Relaxed surfaces of Bi12NbO20 (I23)

Miller indices refer to the conventional cell with roughly a = 10.2 Å. A slab's termination, or an adsorbate's site, needn't be the most stable one. Unless it was free, the lattice is the bulk crystal's, which may come from another functional.

A (310) slab (48 Bi, 4 Nb and 80 O atoms), relaxed in r2SCAN+rVV10:
132
Lattice="10.2245 0 0 -5.1123 16.1664 0 0 0 29.4382" pbc="T T F"
Bi 6.792 1.63 7.501
O 7.523 3.453 8.059
Bi 0.389 13.459 8.306
O 5.109 1.688 8.675
O 2.429 12.884 8.665
O 1.275 9.106 8.807
O 8.233 0.991 8.891
O 2.488 5.983 8.881
O -1.336 14.907 9.188
O 1.232 15.215 9.206
Bi -0.705 2.717 9.265
Bi 3.301 3.824 9.347
Bi 3.274 7.806 9.418
O -0.394 11.8 9.414
O 5.379 12.673 9.618
Bi 6.693 4.904 9.802
Nb 0.191 10.028 9.937
Bi -3.295 14.686 9.913
Bi 3.204 15.05 9.894
Bi 3.551 11.707 10.08
Bi 4.807 0.466 10.336
O 3.012 1.801 10.397
Bi 0.57 5.964 10.353
O 5.028 6.965 10.352
O -1.191 9.004 10.507
O 8.486 3.852 10.659
O 1.557 4.109 10.695
Bi -3.315 11.254 10.781
O -0.148 1.345 10.859
O 2.052 7.364 11.136
O -2.569 13.198 11.168
O 2.779 13.228 11.297
O 1.172 10.392 11.479
O 6.028 2.293 11.641
O -2.898 15.749 11.806
O 2.514 15.838 11.768
O 6.925 5.631 11.919
Bi 1.635 1.641 12.039
O 5.277 11.62 12.09
O 0.009 6.053 12.445
Bi 5.267 6.984 12.39
O 6.465 8.894 12.422
O 3.735 9.095 12.436
O 4.093 4.719 12.492
Bi 8.298 1.454 12.616
O -2.006 11.051 12.596
Bi -0.166 12.277 12.683
Nb 5.095 3.23 12.942
Bi 1.802 8.59 13.004
Bi -1.783 8.911 13.072
Bi 8.518 5.045 13.325
Bi 3.313 13.825 13.335
Bi -3.341 14.078 13.413
O 10.031 0.407 13.517
O 3.923 1.979 13.641
Bi 1.873 4.89 13.736
Bi 4.919 10.347 13.694
O -1.357 13.704 13.916
Bi 0.134 15.661 13.873
O 3.192 11.752 13.955
O 1.329 13.86 13.976
O 2.564 6.81 14.186
O 6.27 3.682 14.322
O 7.835 6.77 14.305
O 0.173 11.008 14.315
O 7.083 0.647 14.37
O 0.173 5.158 15.123
O -2.39 9.397 15.134
O 6.27 12.485 15.116
O -3.141 15.52 15.068
O 2.564 9.356 15.252
O 1.329 2.306 15.462
O 8.867 2.462 15.522
O 3.192 4.415 15.483
Bi 0.134 0.506 15.566
Bi 4.919 5.819 15.744
Bi 1.873 11.276 15.702
O 3.923 14.188 15.797
O -0.193 15.759 15.922
Bi 6.884 2.089 16.025
Bi 3.313 2.341 16.104
Bi -1.706 11.121 16.113
Bi -1.783 7.255 16.366
Bi 1.802 7.576 16.434
Nb 5.095 12.936 16.497
Bi -0.166 3.889 16.755
O 8.218 5.115 16.842
Bi -1.927 14.712 16.822
O 4.093 11.447 16.946
O 3.735 7.072 17.003
O 6.465 7.273 17.016
Bi 5.267 9.182 17.048
O 0.009 10.114 16.993
O 5.277 4.547 17.348
Bi 1.635 14.526 17.399
O -3.299 10.535 17.519
O 7.326 0.417 17.632
O 2.514 0.328 17.67
O -4.197 13.874 17.798
O 1.172 5.775 17.959
O 2.779 2.939 18.141
O 7.655 2.968 18.27
O 2.052 8.802 18.303
O -0.148 14.821 18.579
Bi 6.91 4.913 18.657
O 1.557 12.058 18.743
O -1.739 12.314 18.779
O -1.191 7.163 18.931
O 3.012 14.365 19.041
O 5.028 9.201 19.086
Bi 0.57 10.202 19.086
Bi 4.807 15.7 19.102
Bi 3.551 4.459 19.358
Bi 3.204 1.117 19.544
Bi 6.93 1.48 19.526
Nb 0.191 6.138 19.501
Bi -3.531 11.263 19.637
O 5.379 3.493 19.82
O -0.394 4.367 20.024
Bi 3.274 8.361 20.021
Bi 3.301 12.343 20.091
O 1.232 0.952 20.232
Bi -0.705 13.45 20.173
O 8.889 1.26 20.25
O -1.992 15.176 20.547
O 1.275 7.06 20.631
O 2.488 10.183 20.557
O 2.429 3.283 20.773
O 5.109 14.479 20.764
Bi 0.389 2.708 21.133
O -2.701 12.713 21.379
Bi -3.432 14.536 21.937

A (110) slab (24 Bi, 2 Nb and 40 O atoms), relaxed in r2SCAN+rVV10:
66
Lattice="8.8547 0 0 -2.9516 8.3483 0 0 0 29.231" pbc="T T F"
Bi 8.242 0.908 7.68
O 1.26 2.146 7.968
O -2.182 7.833 8.276
O 6.893 4.486 8.423
O 3.92 0.519 8.551
Bi 0.163 4.019 8.685
Bi 2.103 7.115 8.805
O 3.83 8.262 9.057
O 8.057 2.224 9.445
Bi 2.119 0.755 9.509
O 3.595 5.028 9.503
Bi 6.11 5.976 9.654
Bi 5.884 2.337 9.922
O -0.685 6.592 10.139
O 1.057 4.065 10.798
O 1.923 7.178 10.934
O 3.591 2.473 11.023
Nb 2.953 4.208 10.989
O 6.232 4.155 11.077
O 6.444 1.483 11.799
Bi 0.059 6.421 12.095
Bi 3.759 7.7 12.097
Bi 0.08 2.091 12.383
O 3.522 5.07 12.536
O 2.381 0.038 12.699
O 6.6 6.226 12.917
Bi 6.004 4.215 13.226
Bi 3.746 1.444 13.512
O -0.754 3.669 13.498
O 1.825 2.616 13.693
O 2.345 7.752 13.689
O 8.224 0.569 13.788
Bi 1.978 4.644 14.582
Bi -2.185 7.587 14.649
O 3.699 3.769 15.443
O 3.576 0.62 15.542
O 4.81 6.767 15.538
O 6.662 4.686 15.732
Bi 3.064 8.187 15.719
Bi -0.979 2.892 16.005
O 0.719 4.123 16.314
O 2.193 6.432 16.532
O 0.654 0.837 16.694
Bi 4.897 4.947 16.847
Bi 3.055 1.936 17.134
Bi 0.131 6.37 17.136
O 5.154 2.396 17.432
Nb 0.032 0.013 18.242
O 7.038 0.036 18.208
O 7.744 3.086 18.154
O 3.175 0.032 18.297
O 6.432 6.526 18.433
O 0.54 5.726 19.092
Bi 6.145 2.152 19.309
Bi 0.646 3.579 19.577
O 0.591 0.891 19.728
Bi 2.957 6.424 19.722
O 5.315 4.163 19.786
O 3.561 2.191 20.174
Bi 3.055 0.18 20.426
Bi 6.687 5.667 20.546
O 2.134 8.043 20.68
O -1.02 3.82 20.808
O 2.21 4.728 20.955
O 4.555 6.077 21.263
Bi 4.012 3.899 21.551

A (111) slab (48 Bi, 4 Nb and 80 O atoms), relaxed in r2SCAN+rVV10 with the first 45 atoms held:
132
Lattice="14.4597 0 0 7.2298 12.5224 0 0 0 27.237" pbc="T T F"
O 14.46 3.173 12.054
O 9.978 10.936 12.054
O 18.941 10.936 12.054
Bi 10.84 0.463 12.182
Bi 2.21 2.903 12.182
Bi 8.639 9.157 12.182
O 8.96 2.208 12.432
O 4.662 3.658 12.432
O 8.067 6.656 12.432
O 4.451 0.571 12.555
O 11.739 3.569 12.555
O 5.499 8.382 12.555
Nb 0 0 13.176
Bi 5.821 2.115 13.286
Bi 9.717 3.983 13.286
Bi 6.151 6.424 13.286
Bi 15.538 6.419 13.293
Bi 12.249 8.379 13.293
Bi 15.591 10.247 13.293
O 14.46 8.348 13.591
O 1.515 0.875 13.795
O 12.944 0.875 13.795
O 13.622 5.691 13.797
O 17.18 8.952 13.797
O 12.577 10.402 13.797
O 7.23 10.773 13.795
Bi 13.328 3.526 13.944
O 16.343 4.052 13.922
O 9.798 8.866 13.922
Bi 19.202 9.779 13.944
Bi 10.849 11.74 13.944
O 17.239 12.127 13.922
O 7.23 4.174 14.272
O 4.482 2.588 15.006
O 9.978 2.588 15.006
O 7.23 7.347 15.006
Bi 8.639 0.808 15.134
Bi 3.611 4.637 15.134
Bi 9.44 7.077 15.134
O 16.19 6.382 15.383
O 11.892 7.833 15.383
O 15.297 10.83 15.383
O 5.499 0.034 15.506
O 11.681 4.746 15.506
O 4.51 7.743 15.506
O 0 0 6.336
Bi 15.233 1.848 7.333
Bi 8.444 10.929 7.333
Bi 19.703 12.268 7.333
O 1.984 0.264 8.034
O 13.239 1.586 8.034
O 6.466 10.672 8.034
O 14.46 8.348 8.218
O 17.191 6.689 9.102
O 11.656 6.812 9.102
O 14.531 11.544 9.102
Bi 15.737 5.205 9.324
Bi 11.099 8.813 9.324
Bi 16.543 11.026 9.324
O 15.341 2.507 9.438
O 8.96 10.506 9.438
O 19.078 12.032 9.438
O 13.005 4.268 9.615
O 18.721 9.128 9.615
O 11.654 11.648 9.615
Nb 14.46 8.348 9.942
Bi 13.393 2.299 10.276
Bi 20.232 10.449 10.276
Bi 9.754 12.297 10.276
Bi 8.308 2.241 10.405
Bi 5.017 4.207 10.405
Bi 8.365 6.074 10.405
O 14.653 6.577 10.64
O 12.828 9.066 10.64
O 15.897 9.402 10.64
O 7.23 4.174 10.679
O 6.4 1.547 10.844
O 9.92 4.769 10.844
Bi 11.996 5.613 10.808
O 5.37 6.206 10.844
Bi 18.06 7.582 10.808
Bi 13.323 11.85 10.808
O 16.993 4.638 10.927
O 9.979 8.01 10.927
O 16.407 12.398 10.927
O 0 0 11.341
Nb 7.23 4.174 16.123
Bi 12.253 0.004 16.201
Bi 1.107 1.909 16.201
Bi 8.33 10.61 16.201
Bi 13.012 6.271 16.266
Bi 16.983 8.133 16.266
Bi 13.384 10.641 16.266
O 0 0 16.51
O 7.133 2.411 16.683
O 8.806 4.972 16.683
O 5.751 5.14 16.683
O 9.9 0.505 16.841
O 2.726 0.586 16.824
O 12.59 2.068 16.824
O 2.717 3.696 16.841
O 9.072 8.321 16.841
O 6.374 9.869 16.824
Bi 4.903 1.519 16.884
Bi 10.693 3.487 16.884
Bi 6.094 7.517 16.884
O 14.46 8.348 17.654
O 17.398 6.59 17.762
O 11.468 6.682 17.762
O 14.513 11.772 17.762
Bi 15.904 4.833 18.139
Bi 10.694 8.855 18.139
Bi 16.782 11.356 18.139
O 15.139 2.496 18.306
O 9.051 10.686 18.306
O 19.188 11.863 18.306
O 12.585 4.284 18.479
O 18.916 8.757 18.479
O 11.877 12.004 18.479
Bi 2.683 0.011 18.92
Bi 13.108 2.318 18.92
Bi 5.898 10.193 18.92
Nb 14.46 8.348 19.466
Bi 11.479 6.014 19.754
Bi 17.971 6.934 19.754
Bi 13.929 12.096 19.754
O 16.985 5.037 19.882
O 10.329 7.817 19.882
O 16.065 12.191 19.882
O 13.362 6.957 20.042
O 16.213 8.094 20.042
O 13.804 9.994 20.042

A (211) slab (36 Bi, 3 Nb and 60 O atoms), relaxed in r2SCAN+rVV10 with the first 36 atoms held:
99
Lattice="8.8547 0 0 0 14.4597 0 0 0 27.2413" pbc="T T F"
O 3.572 5.347 11.503
Bi 0.11 13.051 11.564
Bi 6.02 1.079 11.694
O 8.11 1.731 11.657
Bi 6.013 6.151 11.699
O 3.57 0 11.873
O 5.158 8.067 11.931
O 1.83 2.748 12.037
O 1.83 11.712 12.037
Bi 7.861 9.44 12.352
O 7.733 7.23 12.622
Bi 3.719 3.619 12.84
O 8.233 4.51 13.018
Bi 0.768 6.098 12.975
O 8.11 11.892 13.107
O 3.697 10.009 13.228
Bi 0.11 2.488 13.432
O 0.746 9.113 13.501
O 1.096 0 13.623
Nb 2.952 0 13.623
O 6.317 0 13.623
O 5.282 5.499 13.657
Bi 6.02 12.249 13.654
O 6.649 9.798 14.14
Bi 1.958 10.84 14.086
O 6.523 2.72 14.227
O 2.33 4.451 14.195
Bi 4.909 8.639 14.432
O 3.57 1.515 14.498
O 3.57 12.944 14.498
Bi 6.671 4.742 15.054
O 0.62 6.392 15.14
Bi 6.02 1.132 15.522
Bi 3.061 5.821 15.738
O 6.523 12.577 15.677
O 2.207 8.96 15.831
Bi 3.025 8.053 7.425
Bi 6.071 5.865 7.521
O 5.103 8.713 7.544
Bi 3.306 13.5 7.681
O 7.361 4.28 7.777
O 0.807 6.799 7.787
O 2.634 0.942 8.014
Bi 4.795 2.223 8.258
O 8.039 9.204 8.417
O 5.048 14.371 8.462
O 4.761 4.71 8.659
O 5.468 11.65 8.778
Bi 0.98 10.397 8.884
Bi 6.869 13.177 8.872
O 0.814 2.99 9.152
Nb 8.8 7.35 9.234
Bi 5.955 9.548 9.189
O 6.911 6.845 9.255
O 3.312 7.224 9.437
O 6.521 1.947 9.473
Bi 2.772 5.05 9.544
O 2.485 12.749 9.457
Bi 7.825 3.676 9.757
O 3.647 2.611 9.994
Bi 1.844 1.455 10.129
O 3.416 10 10.118
O 8.278 11.656 10.063
O 0.844 8.792 10.353
O 0.547 6.044 10.452
O 6.582 13.623 10.936
Bi 3.726 11.962 10.969
Bi 3.005 8.322 11.331
Bi 0.057 8.312 15.784
Bi 0.224 13.341 15.839
O 6.542 7.263 15.864
O 4.803 10.022 16.118
O 8.109 0.79 16.203
O 4.77 4.414 16.176
O 1.9 0.023 16.483
Bi 2.049 2.202 16.487
Bi 6.43 10.986 17.141
O 2.264 4.723 17.33
O 2.175 11.699 17.31
O 3.818 1.906 17.519
O 6.609 2.619 17.509
O 4.219 7.289 17.578
Bi 3.138 9.609 17.636
Bi 3.63 13.399 17.596
Nb 6.054 7.179 17.682
O 8.706 7.184 17.686
O 8.51 13.098 17.934
Bi 4.864 3.658 18.17
Bi 0.277 5.069 18.227
O 0.774 2.323 18.271
O 4.909 11.692 18.292
Bi 7.979 1.143 18.355
O 6.491 5.527 18.383
O 1.029 9.6 18.648
O 6.659 8.633 18.7
Bi 1.021 12.006 19.153
O 2.533 13.439 19.351
Bi 8.741 8.124 19.642
O 0.793 6.148 19.892

A (210) slab (60 Bi, 5 Nb and 100 O atoms), relaxed in r2SCAN+rVV10 with the first 67 atoms held:
165
Lattice="10.2245 0 0 0 22.8628 0 0 0 27.4623" pbc="T T F"
O 6.485 3.334 11.396
Nb 5.112 20.576 11.445
O 3.739 3.526 11.492
O 5.22 6.246 11.53
O 10.117 17.675 11.529
Bi 5.308 16.802 11.566
O 8.281 5.442 11.766
O 4.041 19.139 11.924
Bi 1.796 2.912 12.042
O 2.555 10.421 11.963
Bi 8.434 22.271 12.073
Bi 8.428 3.262 12.218
O 7.669 10.325 12.155
Bi 10.028 6.74 12.251
O 1.072 13.238 12.294
O 7.055 17.969 12.314
Bi 1.79 22.096 12.424
Bi 6.903 12.199 12.752
Bi 4.916 4.691 12.925
O 1.943 16.325 12.862
O 6.184 21.056 12.883
O 2.557 1.106 13.021
Bi 3.316 8.169 12.959
Bi 6.909 8.52 13.134
Bi 3.322 12.023 13.103
O 7.667 1.01 13.214
O 9.153 15.155 13.252
O 3.169 5.99 13.41
O 0.108 5.186 13.646
O 5.005 16.619 13.647
Bi 0.196 17.492 13.61
O 8.852 7.905 13.684
Nb 0 13.718 13.731
O 1.373 19.337 13.682
O 1.373 8.098 13.78
O 5.005 10.816 13.816
O 8.852 19.53 13.778
O 0.108 22.25 13.816
Bi 0.196 9.943 13.852
O 3.169 21.446 14.052
O 7.667 3.562 14.249
O 9.153 12.28 14.21
Bi 6.909 18.916 14.328
O 2.557 3.466 14.442
Bi 3.322 15.412 14.359
Bi 3.316 19.266 14.504
Bi 4.916 22.744 14.537
O 6.184 6.38 14.58
O 1.943 11.111 14.6
Bi 6.903 15.237 14.71
Bi 1.79 5.34 15.039
O 7.055 9.466 15.148
Bi 8.428 1.31 15.245
O 1.072 14.197 15.169
Bi 10.028 20.695 15.211
O 7.669 17.11 15.307
Bi 1.796 1.661 15.42
Bi 8.434 5.164 15.389
O 4.041 8.296 15.538
O 2.555 17.014 15.5
O 8.281 21.994 15.697
O 10.117 9.76 15.933
Bi 5.308 10.633 15.896
O 5.22 21.19 15.932
O 3.739 1.046 15.97
Nb 5.112 6.859 16.017
O 6.485 1.239 16.067
O 2.236 1.135 7.53
Bi 2.951 21.867 7.606
Bi 0.258 20.491 7.723
O 1.361 4.27 8.021
Bi 0.377 8.477 8.145
Bi 1.838 12.915 8.074
O 2.365 7.817 8.238
O 2.301 19.715 8.284
Bi 3.192 2.668 8.482
O 8.767 21.864 8.687
Bi 6.699 22.219 8.749
O 2.727 14.59 8.816
O 9.787 6.69 9.033
O 1.224 21.912 9.136
Bi 0.157 0.918 9.177
O 4.92 1.532 9.231
O 5.338 7.637 9.233
O 8.771 10.056 9.22
O 10.162 18.904 9.179
Nb 0.225 4.867 9.295
O 1.217 10.098 9.296
O 0.163 12.983 9.271
O 3.241 12.081 9.418
Bi 3.5 6.545 9.516
O 9.242 3.555 9.704
Bi 6.798 9.519 9.824
O 7.676 16.847 9.876
O 6.206 20.434 9.882
Bi 3.201 9.912 9.972
Bi 4.751 13.62 9.976
O 2.724 17.208 10.001
O 1.947 1.972 10.084
Bi 6.868 6.033 10.173
Bi 1.836 19.044 10.268
O 7.023 0.309 10.597
Bi 9.834 11.415 10.573
Bi 8.422 18.647 10.594
Bi 1.806 15.492 10.716
O 1.263 5.059 10.812
O 7.642 7.891 10.838
O 2.634 7.842 10.94
Bi 8.457 15.087 10.912
O 8.135 12.788 11.024
O 4.016 21.993 11.174
O 10.06 0.617 11.283
Bi 5.228 1.537 11.256
O 5.157 12.094 11.403
O 3.7 14.721 11.424
O 6.508 14.92 11.63
O 6.508 12.515 15.832
O 3.7 12.715 16.038
O 5.157 15.341 16.059
Bi 5.228 3.035 16.206
O 10.06 3.956 16.179
O 4.016 5.442 16.288
O 8.135 14.647 16.438
Bi 8.457 12.348 16.55
O 2.634 19.593 16.522
O 7.642 19.544 16.624
Bi 1.806 11.943 16.747
O 1.263 22.376 16.65
O 7.023 4.264 16.865
Bi 8.422 8.788 16.868
Bi 9.834 16.02 16.889
Bi 1.836 8.391 17.194
Bi 6.868 21.403 17.29
O 1.947 2.6 17.378
O 2.724 10.227 17.461
Bi 4.751 13.815 17.486
Bi 3.201 17.523 17.49
O 6.206 7.002 17.581
O 7.676 10.589 17.587
Bi 6.798 17.916 17.638
O 9.242 1.017 17.759
Bi 3.5 20.891 17.946
O 3.241 15.354 18.044
O 4.92 3.04 18.232
O 0.163 14.453 18.191
O 1.217 17.338 18.167
O 8.771 17.379 18.242
O 5.338 19.798 18.23
Nb 0.225 22.569 18.167
Bi 0.157 3.655 18.286
O 1.224 5.523 18.326
O 10.162 8.532 18.284
O 9.787 20.745 18.429
O 2.727 12.845 18.646
Bi 6.699 5.216 18.713
O 8.767 5.571 18.775
Bi 3.192 1.905 18.98
O 2.301 7.72 19.178
O 2.365 19.619 19.224
Bi 0.377 18.959 19.317
O 1.361 0.303 19.441
Bi 1.838 14.52 19.388
Bi 0.258 6.945 19.739
O 2.236 3.438 19.933
Bi 2.951 5.568 19.856

A (411) slab (60 Bi, 5 Nb and 100 O atoms), relaxed in r2SCAN+rVV10 with the first 89 atoms held:
165
Lattice="14.4597 0 0 -7.2298 15.3368 0 0 0 29.4252" pbc="T T F"
Bi 1.132 7.789 11.637
O 0 12.168 11.723
O 4.451 2.458 11.766
O -1.883 7.346 11.924
O 4.482 9.168 11.963
O 9.978 9.168 11.963
O -1.731 14.808 12.052
O 6.392 4.36 12.21
O -2.72 11.794 12.24
Bi 5.02 14.097 12.25
O 7.23 7.449 12.28
O 4.662 11.937 12.293
O 7.23 13.802 12.301
O 1.515 1.347 12.395
O 12.944 1.347 12.395
Bi -1.132 10.446 12.577
Bi 8.639 0.04 12.696
Bi 8.308 5.043 12.773
Bi -1.079 5.051 12.776
O 0.837 5.936 12.767
Bi -4.742 11.203 12.838
O 2.568 13.624 12.889
O -4.51 13.768 12.938
O 1.883 10.61 13.077
O 8.96 3.022 13.307
Bi 10.849 7.569 13.251
O 7.23 10.306 13.29
Bi 5.821 2.174 13.45
O 2.779 7.695 13.618
Nb 7.23 8.52 13.795
Bi -2.488 13.852 13.774
Bi 2.21 3.451 13.908
Bi 3.611 9.603 13.97
Bi -6.098 14.605 14.047
O 0 3.647 14.133
O -2.779 9.274 14.176
O 5.347 14.163 14.334
O 4.482 0.648 14.373
O 9.978 0.648 14.373
O -1.731 6.288 14.462
O -0.837 11.176 14.62
O 11.739 3.273 14.65
O 4.662 3.416 14.703
O 7.23 5.282 14.711
Bi 5.02 5.576 14.66
O 0 14.265 14.69
O 5.714 8.163 14.805
O 8.745 8.163 14.805
Bi 13.328 1.925 14.987
Bi 1.409 6.857 15.106
Bi 9.717 2.683 15.248
Bi 1.079 11.859 15.183
Bi 6.151 11.867 15.186
O 8.067 12.753 15.177
O 2.568 5.103 15.299
O 9.95 5.248 15.348
O 1.883 2.089 15.487
O 7.23 1.786 15.7
O 1.731 9.838 15.717
Bi 3.619 14.385 15.661
Bi -1.409 8.991 15.86
O -4.451 14.511 16.027
Nb 7.23 0 16.205
Bi -2.488 5.331 16.184
Bi 9.44 10.267 16.318
Bi 3.611 1.082 16.38
Bi 8.362 6.085 16.457
O 7.23 10.464 16.543
O 11.681 0.754 16.586
O 5.347 5.642 16.744
O -2.748 7.464 16.783
O 2.748 7.464 16.783
O 5.499 13.104 16.872
O -0.837 2.656 17.03
O 0 5.745 17.1
O 4.51 10.09 17.06
O -2.568 10.233 17.113
O 0 12.098 17.121
Bi -2.21 12.393 17.07
O -1.515 14.98 17.215
O 1.515 14.98 17.215
Bi 6.098 8.742 17.397
Bi -5.821 13.673 17.516
Bi 1.079 3.339 17.593
Bi 6.151 3.347 17.596
O 8.067 4.232 17.587
Bi 2.488 9.499 17.658
O -4.662 11.92 17.709
O 2.72 12.064 17.758
O -1.13 6.01 7.828
Bi 0.787 6.674 7.977
Bi 6.331 6.773 8.121
O 8.308 7.335 8.236
O 1.57 4.832 8.445
Bi -1.334 3.755 8.847
Bi 9.339 5.293 9.137
O 3.55 2.598 9.235
O 7.168 5.178 9.235
O 11.551 2.527 9.456
O 5.576 7.967 9.617
O 4.578 5.102 9.843
Bi -2.23 7.18 9.776
O 0.038 7.284 9.876
Bi 9.061 8.845 9.906
O -0.042 0.329 10.039
O 6.244 12.633 10.038
O -2.343 5.115 10.118
Bi 5.979 3.563 10.207
Bi 2.613 4.255 10.153
Bi 8.073 13.507 10.331
Bi -0.924 13.834 10.325
Bi 3.912 0.832 10.407
O 9.86 6.835 10.496
O -0.076 3.351 10.647
O 2.695 7.017 10.555
O 1.035 14.269 10.669
O 9.028 3.946 10.759
O 8.664 11.514 11.091
Bi 6.113 10.745 11.185
Bi 4.749 7.118 11.329
O 10.108 0.823 11.433
Nb 0.001 1.571 11.353
Bi 10.834 2.73 11.427
Bi 2.13 12.119 11.483
O 9.149 8.753 17.712
O 1.767 1.317 18.139
O 0.073 8.499 18.14
Bi 3.73 6.053 18.164
Bi 13.065 0.503 18.295
O 9.762 6.038 18.606
Nb -0.12 6.762 18.648
Bi 4.822 12.093 18.612
Bi -3.652 7.891 18.698
Bi 9.484 1.614 18.841
O 4.566 7.782 18.817
Bi 1.342 13.131 18.883
O -2.025 12.94 19.124
O -4.562 14.279 19.209
O 4.59 14.253 19.204
O 7.359 2.533 19.335
O 5.359 4.473 19.303
O -1.797 6.421 19.299
O 7.207 12.639 19.356
O 4.491 1.422 19.512
O 11.799 1.65 19.514
O 0.095 3.3 19.531
Bi 12.204 3.844 19.611
Bi 8.376 4.695 19.722
Bi -1.446 14.984 19.768
O 1.103 6.07 19.936
O 1.919 15.313 20.043
Bi 2.194 0.913 20.149
O 9.939 3.409 20.135
O 0.018 0.08 20.346
O 2.748 3.334 20.545
O 2.801 12.641 20.465
Bi -3.863 12.775 20.546
Bi 4.789 3.117 20.788
Nb 7.188 13.62 20.91
Bi 3.685 14.372 21.145
Bi 0.696 4.392 21.233
O -2.797 14.424 21.278
O -1.447 4.226 21.463
O -5.65 13.34 21.777
O 5.614 13.27 21.784

A (411) slab (60 Bi, 5 Nb and 100 O atoms), relaxed in r2SCAN+rVV10 with the first 89 atoms held:
165
Lattice="14.4597 0 0 -7.2298 15.3368 0 0 0 29.4252" pbc="T T F"
Bi 1.132 7.789 11.637
O 0 12.168 11.723
O 4.451 2.458 11.766
O -1.883 7.346 11.924
O 4.482 9.168 11.963
O 9.978 9.168 11.963
O -1.731 14.808 12.052
O 6.392 4.36 12.21
O -2.72 11.794 12.24
Bi 5.02 14.097 12.25
O 7.23 7.449 12.28
O 4.662 11.937 12.293
O 7.23 13.802 12.301
O 1.515 1.347 12.395
O 12.944 1.347 12.395
Bi -1.132 10.446 12.577
Bi 8.639 0.04 12.696
Bi 8.308 5.043 12.773
Bi -1.079 5.051 12.776
O 0.837 5.936 12.767
Bi -4.742 11.203 12.838
O 2.568 13.624 12.889
O -4.51 13.768 12.938
O 1.883 10.61 13.077
O 8.96 3.022 13.307
Bi 10.849 7.569 13.251
O 7.23 10.306 13.29
Bi 5.821 2.174 13.45
O 2.779 7.695 13.618
Nb 7.23 8.52 13.795
Bi -2.488 13.852 13.774
Bi 2.21 3.451 13.908
Bi 3.611 9.603 13.97
Bi -6.098 14.605 14.047
O 0 3.647 14.133
O -2.779 9.274 14.176
O 5.347 14.163 14.334
O 4.482 0.648 14.373
O 9.978 0.648 14.373
O -1.731 6.288 14.462
O -0.837 11.176 14.62
O 11.739 3.273 14.65
O 4.662 3.416 14.703
O 7.23 5.282 14.711
Bi 5.02 5.576 14.66
O 0 14.265 14.69
O 5.714 8.163 14.805
O 8.745 8.163 14.805
Bi 13.328 1.925 14.987
Bi 1.409 6.857 15.106
Bi 9.717 2.683 15.248
Bi 1.079 11.859 15.183
Bi 6.151 11.867 15.186
O 8.067 12.753 15.177
O 2.568 5.103 15.299
O 9.95 5.248 15.348
O 1.883 2.089 15.487
O 7.23 1.786 15.7
O 1.731 9.838 15.717
Bi 3.619 14.385 15.661
Bi -1.409 8.991 15.86
O -4.451 14.511 16.027
Nb 7.23 0 16.205
Bi -2.488 5.331 16.184
Bi 9.44 10.267 16.318
Bi 3.611 1.082 16.38
Bi 8.362 6.085 16.457
O 7.23 10.464 16.543
O 11.681 0.754 16.586
O 5.347 5.642 16.744
O -2.748 7.464 16.783
O 2.748 7.464 16.783
O 5.499 13.104 16.872
O -0.837 2.656 17.03
O 0 5.745 17.1
O 4.51 10.09 17.06
O -2.568 10.233 17.113
O 0 12.098 17.121
Bi -2.21 12.393 17.07
O -1.515 14.98 17.215
O 1.515 14.98 17.215
Bi 6.098 8.742 17.397
Bi -5.821 13.673 17.516
Bi 1.079 3.339 17.593
Bi 6.151 3.347 17.596
O 8.067 4.232 17.587
Bi 2.488 9.499 17.658
O -4.662 11.92 17.709
O 2.72 12.064 17.758
O -1.139 6.051 7.835
Bi 0.791 6.681 7.99
Bi 6.338 6.754 8.101
O 8.3 7.349 8.228
O 1.493 4.827 8.513
Bi -1.329 3.771 8.847
Bi 9.345 5.294 9.147
O 7.171 5.206 9.274
O 3.07 2.423 9.362
O 11.587 2.513 9.478
O 5.55 7.957 9.576
O 5.595 0.602 9.659
O 4.554 4.958 9.799
Bi -2.229 7.195 9.771
O 0.029 7.313 9.876
Bi 9.04 8.831 9.916
O -0.025 0.337 10.041
O 6.233 12.625 10.025
O -2.375 5.13 10.093
Bi 6.05 3.533 10.216
Bi 2.551 4.247 10.218
Bi 8.055 13.481 10.329
Bi -0.932 13.952 10.262
O 9.84 6.835 10.509
O 2.696 7.059 10.525
Bi 3.719 0.837 10.577
O -0.101 3.366 10.666
O 1.038 14.297 10.683
O 9.024 3.935 10.755
O 8.658 11.505 11.089
Bi 6.092 10.741 11.197
Nb -0.01 1.581 11.347
Bi 4.735 7.126 11.296
Bi 10.839 2.728 11.438
O 10.134 0.818 11.452
Bi 2.089 12.137 11.469
O 9.165 8.771 17.734
O 0.059 8.505 18.096
O 1.764 1.345 18.193
Bi 3.734 6.046 18.177
Bi 13.087 0.544 18.293
Nb -0.055 6.778 18.634
Bi 4.809 12.105 18.618
O 9.769 6.067 18.668
Bi -3.631 7.91 18.698
Bi 9.675 1.646 18.799
O 4.575 7.792 18.804
Bi 1.354 13.176 18.88
O -2.043 12.868 19.131
O -4.562 14.289 19.212
O 4.663 14.256 19.226
O 5.351 4.605 19.254
O -1.667 6.47 19.443
O 7.239 12.648 19.357
O 11.762 1.638 19.517
O 7.066 2.664 19.48
O 0.058 3.508 19.545
O 4.465 1.434 19.573
Bi 12.107 3.989 19.665
Bi 8.333 4.739 19.732
O 1.338 6.183 19.84
Bi -1.471 14.917 19.786
O 2.019 15.333 19.966
Bi 2.263 0.899 20.18
O 9.795 3.363 20.167
O 0.034 0.113 20.345
O 2.83 12.668 20.446
Bi -3.905 12.737 20.535
O 2.803 3.468 20.569
Bi 5.044 3.137 20.714
Nb 7.188 13.648 20.898
Bi 1.04 4.495 21.086
Bi 3.707 14.396 21.143
O -2.833 14.362 21.293
O 5.63 13.283 21.793
O -5.658 13.363 21.777
